Relaxed surfaces of Ir2GeS3 (P21)

Miller indices refer to the conventional cell with roughly a = 5.7 Å, b = 5.7 Å, c = 5.7 Å, beta = 90.3°. A slab's termination, or an adsorbate's site, needn't be the most stable one. Unless it was free, the lattice is the bulk crystal's, which may come from another functional.

A (100) slab (4 Ge, 8 Ir and 12 S atoms), relaxed in r2SCAN+rVV10:
24
Lattice="5.7294 0 0 0 5.7266 0 0 0 24.2946" pbc="T T F"
S 2.182 2.058 6.981
S 4.984 0.581 7.29
Ir 0.049 2.669 7.828
Ir 2.902 5.696 8.053
S 0.659 4.86 8.441
Ge 3.516 3.295 8.461
Ge 0.678 1.881 10.005
S 3.563 0.352 10.097
Ir 2.888 2.495 10.724
Ir 5.7 5.356 10.71
S 5.083 3.119 11.386
S 2.197 4.629 11.367
S 5.061 0.213 12.927
S 2.218 1.724 12.908
Ir 0.024 2.347 13.57
Ir 2.835 5.212 13.584
S 0.698 4.49 14.197
Ge 3.542 2.961 14.29
Ge 0.651 1.547 15.834
S 3.523 5.709 15.853
Ir 0.037 4.873 16.242
Ir 2.913 2.173 16.467
S 2.119 4.261 17.005
S 5.047 2.784 17.314

A (001) slab (4 Ge, 8 Ir and 12 S atoms), relaxed in r2SCAN+rVV10 with the first 12 atoms held:
24
Lattice="5.7294 0 0 0 5.7499 0 0 0 24.2692" pbc="T T F"
S 0.675 1.028 9.972
S 2.188 3.915 9.981
Ir 2.84 1.724 10.7
Ir 5.705 4.613 10.662
S 5.053 2.422 11.381
S 3.539 5.309 11.39
S 2.211 2.526 12.892
Ge 0.671 5.424 12.879
Ir 2.885 4.714 13.527
Ir 0.021 1.917 13.554
Ge 3.536 1.206 14.202
S 5.076 4.105 14.188
S 2.25 2.276 6.968
Ge 0.801 5.279 7.345
Ir 2.852 4.335 7.923
Ir 0.112 1.67 7.97
S 5.079 3.809 8.312
Ge 3.538 0.924 8.398
S 0.64 1.32 15.752
S 2.162 4.186 15.768
Ir 5.652 4.848 16.288
Ir 2.869 1.987 16.37
S 5.016 2.708 17.022
S 3.612 5.623 17.069

A (10-1) slab (6 Ge, 12 Ir and 18 S atoms), relaxed in r2SCAN+rVV10:
36
Lattice="5.7294 0 0 0 7.9043 0 0 0 26.8843" pbc="T T F"
S 0.266 6.927 7.26
S 2.151 3.935 7.983
Ir 5.727 4.837 8.277
Ir 0.109 0.875 8.514
Ge 3.516 5.588 8.516
S 2.291 1.025 9.153
S 5.097 2.901 9.347
Ir 2.89 3.018 10.332
Ge 0.683 5.952 10.301
Ir 2.881 6.955 10.349
S 5.079 7.826 10.362
S 0.693 2.964 11.315
S 3.562 4.979 11.443
S 2.233 0.094 12.363
Ir 0.036 0.971 12.381
Ge 3.559 1.955 12.422
Ir 5.717 4.945 12.431
S 2.208 4.937 13.377
S 5.072 6.97 13.507
Ge 0.695 2.048 14.462
Ir 2.901 3.032 14.503
S 5.098 3.909 14.521
Ir 2.853 6.962 14.453
S 0.697 6.928 15.442
S 3.558 1.039 15.57
S 2.214 4.082 16.522
Ir 0.017 4.953 16.535
Ir 0.025 0.985 16.552
Ge 3.547 5.955 16.583
S 2.232 1.102 17.537
S 5.156 2.978 17.732
Ir 2.974 3.128 18.37
Ge 0.651 6.319 18.368
Ir 2.863 7.07 18.608
S 5.016 0.068 18.901
S 3.131 4.98 19.624
